Relaxed structures: amorphous SiO2/HfO2 with an oxide layer of 75% Tb and 25% W

Each slab has the added oxide between SiO2 below and HfO2 above. Learned potentials melted, quenched and relaxed it. DFT then relaxed only its middle, for up to 12 steps.

A slab (Hf24O111Si24Tb6W2), relaxed in r2SCAN:
167
Lattice="10.5 0 0 0 10.5 0 0 0 29" pbc="T T F"
O 7.79 6.24 5.042
O 10.41 6.859 5.033
O 4.939 6.402 5.094
O 6.233 4.165 5.268
O 9.533 4.225 5.373
O 2.525 7.428 5.417
O 0.733 9.463 5.404
O 2.498 0.951 5.582
Si 6.339 5.727 5.598
Si 9.263 5.832 5.625
O 10.414 1.648 5.689
O 7.831 2.153 5.664
O 5.089 1.95 5.826
Si 0.988 7.881 5.753
Si 1.001 0.464 6.03
Si 6.422 2.822 6.135
Si 9.294 2.764 6.098
Si 3.802 6.824 6.209
Si 3.625 1.691 6.494
O 2.949 3.075 6.981
O 3.467 5.588 7.243
O 6.349 5.993 7.204
O 9.305 6.053 7.249
O 4.55 7.909 7.175
O 0.857 7.606 7.355
O 0.977 0.293 7.636
O 1.061 4.887 7.592
O 3.947 0.714 7.728
O 9.174 3.035 7.722
O 6.599 3.22 7.722
O 7.126 8.416 7.679
Si 2.572 4.368 7.855
Si 5.906 7.375 7.91
Si 0.24 6.236 7.985
O 9.079 9.995 8.368
O 6.504 0.295 8.472
Si 7.905 3.385 8.699
Si 7.565 9.588 8.698
Si 4.995 0.603 8.95
Si 0.16 10.223 8.979
O 7.817 4.852 9.339
O 2.963 4.315 9.429
O 5.389 7.198 9.431
O 10.454 6.173 9.545
O 4.449 9.734 9.619
O 7.853 2.278 9.889
O 0.504 8.886 9.908
O 5.193 1.834 10.019
O 0.468 0.821 10.192
Si 5.356 8.576 10.243
O 6.929 9.106 10.193
Si 6.503 2.382 10.842
O 2.528 2.338 10.938
Si 7.564 5.102 10.947
Si 2.595 3.95 10.983
Si 10.43 5.588 11.058
O 6.465 3.931 11.326
O 1.138 4.576 11.276
Si 1.664 1.067 11.39
O 7.132 6.538 11.402
O 9.09 4.793 11.509
Si 10.468 8.54 11.462
O 8.979 9.162 11.514
O 2.749 10.353 11.58
O 4.873 8.47 11.777
O 0.072 6.978 11.874
O 6.901 1.465 12.081
O 3.588 4.459 12.172
Tb 9.111 0.804 12.383
Tb 7.242 8.321 12.596
Si 3.687 9.424 12.559
O 0.777 1.4 12.675
O 0.561 9.274 12.78
O 2.793 8.363 13.351
O 4.621 10.269 13.517
Si 3.473 4.117 13.804
O 7.726 10.185 13.812
O 2.007 3.534 14.048
Tb 5.977 1.216 14.068
O 7.965 6.924 14.131
O 4.653 2.968 14.184
O 9.253 1.608 14.357
W 1.374 8.939 14.578
Tb 0.968 1.945 14.927
O 3.79 5.149 15.035
O 2.097 10.466 15.041
O 10.162 9.295 15.216
Hf 8.634 0.156 15.66
O 1.944 7.725 15.723
W 7.969 7.157 15.889
O 7.482 8.865 15.994
O 6.756 1.192 16.224
Tb 4.535 3.622 16.378
O 9.604 6.598 16.388
O 6.621 6.11 16.468
O 10.017 1.334 16.687
O 2.858 2.245 16.754
Tb 2.81 6.871 17.675
O 4.59 5.089 18.137
O 4.89 7.702 18.123
O 0.895 7.992 18.109
O 8.267 10.292 18.101
Hf 6.445 0.92 18.23
O 1.156 5.335 18.196
O 8.062 7.617 18.211
O 4.628 10.383 18.165
Hf 3.059 1.185 18.431
O 8.258 5.142 18.355
O 1.228 0.298 18.491
O 5.084 2.446 18.529
Hf 9.957 6.59 18.471
Hf 9.791 1.149 18.614
Hf 6.372 6.408 18.574
O 7.854 2.203 18.974
O 10.245 2.883 19.488
O 2.751 2.787 19.626
O 2.88 7.995 19.698
Hf 4.653 8.984 19.74
Hf 8.392 3.919 19.807
Hf 4.505 3.966 19.803
Hf 1.271 4.192 19.804
Hf 8.133 8.977 19.796
Hf 1.182 9.13 19.754
O 6.424 7.789 20.138
O 9.875 7.932 20.052
O 6.459 10.407 20.127
O 6.395 4.901 20.171
O 2.99 5.228 20.322
O 9.993 5.276 20.285
O 9.844 10.442 20.279
O 3.047 10.463 20.281
O 1.197 4.018 21.922
O 4.695 4.017 21.922
O 8.196 4.018 21.923
O 1.194 9.268 21.923
O 4.697 9.268 21.925
O 8.196 9.268 21.925
O 1.197 1.293 22.118
O 4.699 1.292 22.117
O 8.196 1.292 22.122
O 1.2 6.543 22.115
O 4.696 6.543 22.118
O 8.197 6.541 22.121
Hf 2.947 0.18 22.407
Hf 6.447 0.179 22.411
Hf 9.947 0.178 22.409
Hf 2.947 5.428 22.407
Hf 6.446 5.429 22.406
Hf 9.948 5.429 22.406
Hf 1.198 2.765 23.505
Hf 4.698 2.764 23.505
Hf 8.197 2.764 23.506
Hf 1.199 8.013 23.505
Hf 4.697 8.014 23.507
Hf 8.198 8.013 23.507
O 2.948 1.617 23.931
O 6.446 1.616 23.936
O 9.948 1.616 23.932
O 2.947 4.057 23.878
O 6.443 4.056 23.877
O 9.948 4.055 23.876
O 2.948 6.866 23.934
O 6.445 6.867 23.931
O 9.95 6.864 23.931
O 2.943 9.307 23.877
O 6.446 9.306 23.882
O 9.947 9.303 23.88

A slab (Hf24O111Si24Tb6W2), relaxed in r2SCAN:
167
Lattice="10.5 0 0 0 10.5 0 0 0 29" pbc="T T F"
O 7.074 5.351 5.005
O 8.519 3.264 5.075
O 4.987 6.878 5.164
O 9.658 9.838 5.196
O 0.181 1.954 5.344
O 5.812 2.971 5.443
O 0.359 4.674 5.356
O 2.232 6.563 5.434
O 10.15 7.222 5.367
O 7.643 7.976 5.445
O 3.707 4.437 5.479
Si 7.146 3.866 5.673
Si 6.57 6.749 5.655
Si 9.993 3.36 5.767
Si 3.713 6.039 5.827
Si 0.732 6.16 5.936
Si 9.18 8.419 5.872
Si 0.029 0.477 5.995
O 3.584 1.677 6.088
Si 4.358 3.107 6.176
O 1.559 10.446 6.204
Si 2.772 0.63 7.046
O 6.54 6.491 7.243
O 7.267 3.893 7.298
O 9.779 0.637 7.44
O 9.819 3.483 7.378
O 3.912 6.239 7.431
O 9.44 8.628 7.491
O 0.684 6.24 7.566
O 3.672 9.899 7.648
O 4.418 3.445 7.747
O 2.139 1.494 8.274
Si 8.556 4.02 8.253
Si 5.299 6.483 8.255
Si 9.726 9.904 8.516
O 8.817 5.601 8.576
O 5.276 7.997 8.82
Si 10.361 6.03 8.938
Si 4.302 9.261 9.008
O 0.677 9.522 9.141
Si 4.546 4.001 9.263
O 5.625 5.263 9.264
O 0.532 4.692 9.531
O 8.563 9.64 9.59
Si 1.358 1.527 9.748
O 8.406 3.392 9.744
O 10.178 1.43 9.799
O 3.189 4.766 9.766
O 3.061 8.612 9.81
O 5.036 10.434 9.824
O 7.268 1.233 10.131
O 10.402 7.046 10.209
O 5.058 2.936 10.318
Si 1.775 9.384 10.339
Si 8.712 1.905 10.481
Si 1.795 4.383 10.454
O 7.571 7.221 10.492
O 1.781 2.801 10.612
O 2.069 0.418 10.69
Si 8.014 8.705 10.82
Si 6.121 0.394 10.938
Tb 7.511 5.262 11.214
O 6.837 9.55 11.54
Si 10.494 7.76 11.711
O 1.321 8.64 11.677
O 5.335 5.386 11.833
O 1.589 5.079 11.893
O 9.22 8.697 11.909
O 8.814 1.917 12.038
O 5.492 0.965 12.322
O 9.388 4.613 12.269
Tb 4.859 3.091 12.442
O 4.634 8.009 12.604
Si 0.268 5.204 12.859
O 0.065 6.803 13.007
W 5.398 6.584 13.234
O 7.23 6.617 13.237
O 2.77 2.977 13.323
O 6.78 3.654 13.466
O 0.525 1.263 13.653
Tb 9.103 2.927 13.851
Tb 5.718 10.057 14.217
O 0.485 4.454 14.257
O 4.585 5.234 14.306
W 2.078 1.669 14.353
O 3.237 0.321 14.451
O 5.621 7.704 14.939
O 7.821 9.642 15.021
O 5.832 1.482 15.186
Hf 6.005 3.748 15.378
Tb 2.576 4.741 15.377
O 2.516 7.156 15.385
Tb 7.871 7.257 15.513
O 3.99 3 15.712
O 7.998 3.076 15.766
O 10.24 8.916 15.769
O 1.428 2.39 15.906
Si 8.934 9.809 16.229
O 6.723 5.491 16.252
Hf 4.253 7.58 16.485
O 5.005 9.7 16.594
O 9.602 6.394 16.7
Hf 0.941 7.52 16.658
O 9.276 0.759 16.859
Hf 4.732 1.379 16.856
O 1.369 5.481 17.107
O 4.048 5.601 17.061
O 8.191 8.769 17.341
O 5.878 3.22 17.426
O 2.759 0.617 17.469
Hf 7.953 2.372 17.573
O 6.53 0.871 17.842
O 2.752 8.103 17.766
Hf 1.129 1.923 17.913
O 9.99 3.117 17.938
O 5.792 7.496 17.933
Hf 6.173 5.398 18.231
Hf 9.705 5.126 18.271
O 2.437 3.248 18.453
O 0.434 8.482 18.479
Hf 6.171 9.484 18.5
O 7.856 4.171 18.591
Hf 2.674 5.136 18.717
Hf 2.517 9.727 18.923
O 8.239 6.488 19.117
Hf 9.163 8.34 19.309
O 4.434 10.158 19.345
O 0.993 0.504 19.358
O 4.531 5.417 19.455
O 0.788 5.612 19.461
O 7.887 9.827 19.551
O 2.665 1.917 21.048
O 6.17 1.913 21.047
O 2.664 7.167 21.049
O 6.169 7.164 21.045
O 9.67 7.165 21.045
O 9.667 1.916 21.051
O 2.668 4.638 21.244
O 6.168 4.636 21.238
O 9.669 4.636 21.246
O 2.667 9.889 21.246
O 6.169 9.885 21.241
O 9.667 9.888 21.241
Hf 0.916 0.503 21.533
Hf 4.418 0.501 21.53
Hf 7.918 0.503 21.532
Hf 0.918 5.753 21.533
Hf 4.418 5.752 21.529
Hf 7.919 5.751 21.527
Hf 2.668 3.165 22.633
Hf 6.168 3.166 22.63
Hf 9.667 3.165 22.637
Hf 2.667 8.415 22.634
Hf 6.168 8.414 22.63
Hf 9.667 8.414 22.631
O 0.917 1.871 23.008
O 4.417 1.869 23.002
O 7.918 1.87 23.007
O 0.915 7.12 23.008
O 4.42 7.118 23.003
O 7.919 7.12 23
O 0.918 4.313 23.06
O 4.419 4.311 23.056
O 7.914 4.313 23.058
O 0.915 9.563 23.058
O 4.419 9.56 23.057
O 7.917 9.562 23.058

A slab (Hf24O111Si24Tb6W2), relaxed in r2SCAN:
167
Lattice="10.5 0 0 0 10.5 0 0 0 30" pbc="T T F"
O 1.726 0.815 5.485
O 8.563 4.352 5.538
O 8.873 7.211 5.618
O 9.904 9.843 5.606
O 4.494 1.259 5.683
O 7.326 1.817 5.809
O 9.898 2.016 5.843
O 2.766 3.223 5.866
Si 0.227 0.651 6.147
O 5.592 3.574 6.09
O 6.58 5.995 6.147
Si 2.967 1.622 6.177
Si 8.563 2.838 6.224
Si 8.208 5.837 6.194
Si 5.797 2.002 6.351
O 1.761 5.754 6.37
Si 9.53 8.482 6.433
Si 2.728 4.519 6.819
Si 5.654 4.928 6.955
O 0.451 7.987 6.987
O 4.114 5.325 7.081
Si 1.43 6.865 7.521
O 8.553 8.902 7.647
O 0.432 0.506 7.762
O 2.876 1.287 7.771
O 8.455 3.114 7.838
O 8.64 5.703 7.765
O 5.712 1.647 7.922
O 2.188 3.916 8.235
O 2.737 7.598 8.152
O 6.353 4.644 8.402
Si 7.969 4.474 8.612
Si 1.719 0.686 8.746
O 0.811 6.047 8.774
Si 8.082 9.222 9.144
O 6.681 10.021 9.065
Si 6.013 0.955 9.35
O 2.288 9.848 9.385
Si 1.647 4.83 9.482
Si 2.808 8.357 9.592
O 7.738 7.842 9.886
O 9.209 10.196 9.9
O 0.944 1.436 9.95
O 6.911 2.025 10.126
O 8.17 4.319 10.2
O 4.353 8.472 10.174
O 4.805 0.548 10.375
O 2.939 5.389 10.354
O 0.647 4.135 10.508
Si 10.125 0.786 10.699
O 1.928 7.688 10.768
Si 7.895 2.913 11.032
Tb 6.237 7 11.082
O 9.206 2.007 11.24
Si 4.716 9.694 11.302
Si 2.559 6.415 11.608
O 6.107 9.075 11.9
O 0.377 0.107 11.966
Si 0.654 4.237 12.162
O 7.079 3.309 12.369
O 1.441 5.672 12.512
O 3.783 6.963 12.476
O 3.643 9.877 12.475
O 4.415 2.478 12.624
O 1.471 3.009 12.746
O 9.658 4.382 12.699
O 7.492 6.915 12.799
Tb 2.659 1.321 13.138
Si 5.66 3.235 13.215
O 5.444 4.859 13.446
O 9.063 9.399 13.463
Si 10.493 10.107 13.474
Hf 7.215 8.713 13.721
O 1.325 9.419 14.016
Tb 8.435 5.333 14.1
O 10.396 1.048 14.297
O 5.463 7.55 14.43
Tb 3.223 8.298 14.358
O 6.127 10.321 14.373
O 6.091 2.549 14.625
Si 5.059 5.932 14.629
O 3.482 5.959 15.022
Si 6.488 1.112 15.247
O 10.147 6.214 15.152
O 3.367 0.853 15.307
O 8.65 3.542 15.436
W 9.885 2.282 15.6
O 0.832 3.325 15.603
O 7.918 8.044 15.573
O 8.027 1.007 15.715
O 6.139 5.619 15.808
Tb 1.565 5.402 16.047
O 1.589 7.765 16.354
Hf 9.755 7.522 16.62
O 5.657 1.079 16.706
O 4.364 8.118 16.72
Hf 6.329 7.42 16.791
W 3.772 1.054 17.046
O 9.967 1.587 17.213
O 2.927 2.594 17.366
O 0.221 6.09 17.746
O 8.177 6.718 17.671
O 9.822 9.232 17.835
O 2.829 10.198 17.753
Tb 8.127 0.426 17.891
Hf 2.815 8.095 17.919
O 6.588 9.23 18.006
O 2.868 6.089 18.429
O 5.884 6.246 18.534
O 7.814 2.552 18.776
O 0.704 3.054 18.783
O 4.482 1.349 18.963
Hf 2.526 2.667 19.482
O 4.32 3.88 19.607
Hf 7.848 6.183 19.562
O 4.165 8.093 19.637
Hf 5.995 2.624 19.715
Hf 4.414 5.911 19.736
Hf 0.606 5.984 19.652
Hf 5.665 9.407 19.743
O 9.464 0.617 19.808
Hf 9.637 2.675 19.787
Hf 10.315 9.263 19.786
O 9.409 4.799 19.879
O 1.467 8.001 19.865
O 9.461 7.472 19.985
O 6.664 0.726 20.232
O 1.854 1.015 20.29
O 1.885 4.527 20.34
O 6.799 4.49 20.299
O 6.89 7.924 20.315
O 0.338 2.64 21.859
O 5.587 2.64 21.865
O 0.336 6.141 21.86
O 5.585 6.142 21.865
O 0.335 9.639 21.86
O 5.584 9.641 21.866
O 2.866 2.641 22.058
O 8.114 2.641 22.062
O 2.864 6.14 22.059
O 8.113 6.144 22.063
O 2.863 9.641 22.059
O 8.112 9.642 22.062
Hf 1.752 0.891 22.343
Hf 1.753 4.389 22.343
Hf 7.003 4.392 22.349
Hf 1.751 7.89 22.343
Hf 7.001 0.892 22.351
Hf 6.999 7.892 22.352
Hf 4.338 2.639 23.449
Hf 9.59 2.641 23.447
Hf 4.336 6.139 23.449
Hf 9.588 6.141 23.446
Hf 4.335 9.64 23.45
Hf 9.588 9.64 23.447
O 0.383 0.892 23.814
O 5.632 0.89 23.822
O 0.384 4.389 23.814
O 5.633 4.39 23.819
O 0.383 7.891 23.817
O 5.631 7.891 23.824
O 3.191 0.891 23.872
O 8.443 0.892 23.875
O 3.192 4.391 23.873
O 8.444 4.393 23.874
O 3.19 7.891 23.871
O 8.444 7.893 23.875

A slab (Hf24O111Si24Tb6W2), relaxed in r2SCAN:
167
Lattice="10.5 0 0 0 10.5 0 0 0 29" pbc="T T F"
O 9.453 1.031 5.008
O 2.692 1.472 5.021
O 0.976 9.902 5
O 3.265 4.152 5.243
O 9.105 8.671 5.207
O 3.424 9.337 5.193
O 4.354 6.725 5.266
O 8.498 3.562 5.39
Si 9.963 10.041 5.52
O 0.69 3.065 5.638
Si 2.359 10.477 5.615
O 5.934 4.643 5.678
O 8.193 6.123 5.734
Si 9.647 2.476 5.803
Si 2.338 2.895 5.771
Si 4.397 5.188 5.881
Si 4.208 8.184 6.013
Si 7.524 4.675 6.118
Si 8.807 7.499 6.34
O 5.645 8.907 6.292
O 9.979 10.101 7.142
O 2.252 0.192 7.247
O 10.143 7.243 7.203
O 2.799 2.696 7.327
O 9.347 2.107 7.366
O 3.961 5.355 7.449
O 3.351 7.867 7.366
O 7.769 8.031 7.447
O 7.481 0.161 7.494
Si 6.704 9.219 7.477
O 7.533 4.379 7.705
Si 9.003 0.622 7.923
Si 2.952 1.328 8.192
Si 3.072 6.487 8.202
O 1.5 6.109 8.335
O 4.458 0.77 8.456
Si 0.255 7.07 8.657
O 5.993 9.18 8.924
Si 7.483 3.95 9.288
O 9.552 0.599 9.412
O 0.764 8.393 9.476
O 9.661 6.377 9.609
Si 4.982 10.244 9.599
O 2.36 1.594 9.697
O 6.971 2.44 9.659
O 9.062 3.837 9.679
O 3.529 6.678 9.711
O 6.599 5.043 10.183
O 3.839 9.31 10.231
O 1.14 3.725 10.744
O 5.543 0.586 10.831
Si 3.728 7.819 10.817
Si 10.029 3.652 10.939
Si 9.571 0.668 11.016
Si 2.425 2.601 10.986
Si 6.818 1.555 11.066
Si 0.819 8.61 11.097
Si 9.319 6.479 11.189
O 3.59 3.65 11.286
O 7.795 6.982 11.33
O 8.014 0.448 11.37
Si 6.397 6.164 11.378
O 5.116 7.194 11.455
O 0.249 10.108 11.481
O 9.849 2.174 11.587
O 2.287 8.038 11.621
O 9.677 4.998 11.845
O 10.256 7.623 11.812
O 6.638 2.516 12.293
O 2.123 2.016 12.493
Tb 2.234 4.488 12.925
O 6.424 5.528 12.9
O 1.091 6.364 13.74
O 6.781 9.407 13.707
O 4.003 8.611 13.802
Tb 5.638 3.142 14.006
O 8.743 6.622 14.004
O 4.681 0.93 14.119
O 3.976 4.667 14.182
Si 7.438 5.638 14.172
O 7.981 4.109 14.298
W 5.254 9.718 14.411
Tb 2.385 1.451 14.691
O 1.667 3.59 14.868
W 10.34 6.586 15.006
O 6.721 5.887 15.591
Tb 2.652 8.046 15.575
O 10.497 8.211 15.669
O 1.906 10.085 15.742
O 3.825 2.605 15.977
O 6.575 2.665 16.008
Hf 3.095 4.565 16.017
O 1.486 6.127 16.145
O 5.271 9.287 16.184
Hf 8.237 3.774 16.282
O 9.61 5.465 16.27
O 4.112 6.497 16.308
O 9.643 2.594 16.912
Hf 5.709 6.145 17.414
Hf 5.161 2.317 17.489
O 4.675 4.358 17.58
O 4.142 0.568 17.729
Tb 0.552 9.637 17.714
O 1.919 4.302 17.874
O 7.305 4.607 17.889
O 2.053 7.97 17.859
O 6.744 7.929 18.042
O 6.713 0.927 18.079
O 1.462 1.12 18.092
Hf 0.746 6.151 18.14
Hf 5.661 9.744 18.225
Hf 0.481 2.854 18.434
O 9.862 7.521 18.537
O 10.055 4.751 18.944
O 9.171 9.978 18.866
O 4.441 6.573 19.109
O 4.309 2.448 19.381
Hf 2.961 0.899 19.489
Hf 8.184 8.041 19.486
Hf 8.079 0.977 19.614
Tb 3.435 4.447 19.556
Hf 3.046 7.947 19.639
O 9.452 2.429 19.664
Hf 8.226 4.314 19.663
O 4.287 9.54 19.651
O 1.78 6.247 19.959
O 1.722 9.662 19.992
O 1.788 2.672 20.096
O 6.981 2.754 20.102
O 7.425 6.191 20.068
O 6.943 9.675 20.061
O 2.944 0.941 21.719
O 8.195 0.94 21.721
O 2.944 4.434 21.717
O 8.193 4.436 21.722
O 2.942 7.939 21.714
O 8.192 7.938 21.72
O 0.416 0.943 21.915
O 5.666 0.935 21.909
O 0.414 4.438 21.913
O 5.665 4.432 21.913
O 0.414 7.939 21.915
O 5.664 7.934 21.911
Hf 1.534 2.691 22.203
Hf 6.784 2.685 22.202
Hf 1.529 6.188 22.198
Hf 6.78 6.184 22.202
Hf 1.53 9.691 22.201
Hf 6.781 9.686 22.201
Hf 4.198 0.934 23.302
Hf 9.447 0.94 23.306
Hf 4.195 4.432 23.303
Hf 9.446 4.437 23.306
Hf 4.193 7.933 23.3
Hf 9.443 7.937 23.305
O 0.095 2.691 23.731
O 2.903 2.689 23.678
O 5.345 2.681 23.727
O 8.152 2.688 23.678
O 0.091 6.187 23.727
O 2.899 6.189 23.67
O 5.34 6.182 23.726
O 8.148 6.191 23.677
O 0.091 9.69 23.726
O 2.9 9.685 23.674
O 5.342 9.684 23.724
O 8.15 9.688 23.677

A slab (Hf24O111Si24Tb6W2), relaxed in r2SCAN:
167
Lattice="10.5 0 0 0 10.5 0 0 0 30" pbc="T T F"
O 9.097 1.572 5.426
O 8.231 4.339 5.514
O 7.171 6.848 5.516
O 8.261 9.441 5.572
O 0.413 10.182 5.815
Si 9.341 0.075 6.077
Si 8.939 3.014 6.218
O 5.529 4.785 6.186
Si 7.1 5.345 6.196
Si 7.196 8.347 6.204
O 5.653 8.899 6.222
O 3.192 10.084 6.167
O 5.599 0.946 6.4
O 2.897 3.779 6.639
O 10.487 3.394 6.729
Si 4.717 10.113 6.787
Si 1.708 10.411 6.799
O 1.726 1.472 7.237
O 7.702 2.66 7.241
Si 4.393 4.19 7.245
Si 1.526 3.075 7.303
Si 6.295 1.896 7.538
O 9.164 0.213 7.695
O 7.702 8.119 7.733
O 7.541 5.536 7.756
O 5.116 2.912 7.941
O 1.435 9.415 8.055
O 4.487 10.1 8.396
O 4.138 5.215 8.478
O 6.744 0.899 8.73
Si 7.386 6.855 8.7
O 1.603 3.578 8.836
Si 8.28 0.438 9.015
O 5.848 6.997 9.199
Si 1.541 9.326 9.691
Si 4.941 5.747 9.779
O 8.409 6.558 9.889
O 8.149 9.575 9.877
Si 4.452 10.474 9.98
O 8.723 1.574 10.164
O 5.652 4.311 10.195
O 1.166 7.808 10.169
O 2.958 9.897 10.253
O 0.47 10.399 10.327
Si 1.724 3.697 10.438
O 4.655 1.572 10.459
O 5.614 9.618 10.686
O 0.985 5.096 10.773
Si 4.768 3.143 10.97
O 3.253 3.712 10.977
O 4.151 6.365 11.031
O 1.122 2.362 11.143
Si 7.135 9.44 11.145
Si 0.889 6.64 11.307
Si 8.332 6.648 11.506
Si 0.763 0.857 11.611
Si 8.451 1.471 11.775
O 7.465 8 11.78
O 9.888 6.792 11.959
O 7.457 0.228 12.115
O 7.565 5.357 12.139
O 5.483 3.349 12.441
O 2.02 6.809 12.432
Si 3.634 7.092 12.428
O 1.768 0.029 12.542
O 9.883 1.1 12.501
O 4.037 8.625 12.547
O 8.009 2.808 12.581
Si 6.936 4.039 12.908
O 4.278 6.468 13.799
Si 2.199 10.208 14.076
O 6.968 8.208 14.225
O 6.68 4.43 14.442
O 3.667 0.293 14.501
Tb 4.772 8.856 14.547
O 0.634 3.822 14.568
O 2.237 8.653 14.662
O 1.201 0.645 14.938
Tb 9.758 1.706 14.994
Tb 4.481 4.805 15.158
O 9.024 10.049 15.247
W 7.888 8.727 15.638
O 8.377 2.862 16.009
O 2.99 3.228 16.005
O 2.418 5.773 16.025
W 1.316 4.168 16.132
O 8.543 7.288 16.469
O 6.521 9.465 16.504
Tb 2.58 0.97 16.634
Tb 7.843 4.749 16.552
Hf 2.32 7.896 16.629
O 3.841 9.153 16.666
O 10.471 5.307 16.803
O 5.616 5.579 16.752
O 0.608 2.493 16.851
O 1.116 9.422 17.009
O 3.653 7.201 18.3
O 4.075 0.947 18.413
Tb 5.279 9.423 18.419
O 9.501 0.666 18.595
O 6.732 4.045 18.567
O 1.484 4.125 18.628
O 1.094 7.494 18.582
O 1.518 0.768 18.723
O 6.655 0.79 18.693
O 4.17 4.016 18.681
O 9.369 4.033 18.666
O 6.439 7.493 18.669
Hf 5.22 5.822 18.755
Hf 0.266 9.565 18.803
Hf 0.142 5.683 18.877
Hf 0.062 2.375 18.99
Hf 5.38 2.403 19.085
O 8.997 9.03 19.706
O 9.019 6.079 19.99
Hf 7.994 0.522 20.088
Hf 2.665 7.53 20.113
O 3.752 9.296 20.098
Hf 2.849 0.62 20.22
Hf 2.801 4.097 20.217
Hf 7.965 4.104 20.186
Hf 7.658 7.611 20.22
O 9.075 2.312 20.431
O 3.845 5.889 20.426
O 3.933 2.329 20.562
O 1.342 2.425 20.636
O 1.296 5.808 20.61
O 6.538 5.753 20.616
O 1.27 9.379 20.575
O 6.594 2.449 20.683
O 6.631 9.403 20.657
O 2.478 0.605 22.296
O 7.73 0.613 22.303
O 2.481 4.109 22.297
O 7.731 4.103 22.302
O 2.48 7.607 22.301
O 7.729 7.607 22.302
O 5.202 0.608 22.492
O 10.451 0.607 22.491
O 5.203 4.106 22.495
O 10.453 4.109 22.494
O 5.204 7.607 22.496
O 10.451 7.608 22.495
Hf 1.067 2.358 22.778
Hf 6.32 2.357 22.788
Hf 1.068 5.858 22.783
Hf 6.317 5.856 22.785
Hf 1.067 9.358 22.782
Hf 6.317 9.359 22.783
Hf 3.731 0.606 23.881
Hf 8.983 0.607 23.886
Hf 3.73 4.105 23.884
Hf 8.983 4.106 23.887
Hf 3.732 7.606 23.885
Hf 8.982 7.607 23.886
O 2.437 2.358 24.251
O 4.878 2.355 24.31
O 7.688 2.36 24.265
O 10.131 2.356 24.307
O 2.437 5.858 24.258
O 4.878 5.856 24.31
O 7.688 5.859 24.258
O 10.129 5.857 24.309
O 2.437 9.361 24.256
O 4.878 9.357 24.307
O 7.687 9.361 24.256
O 10.129 9.357 24.309
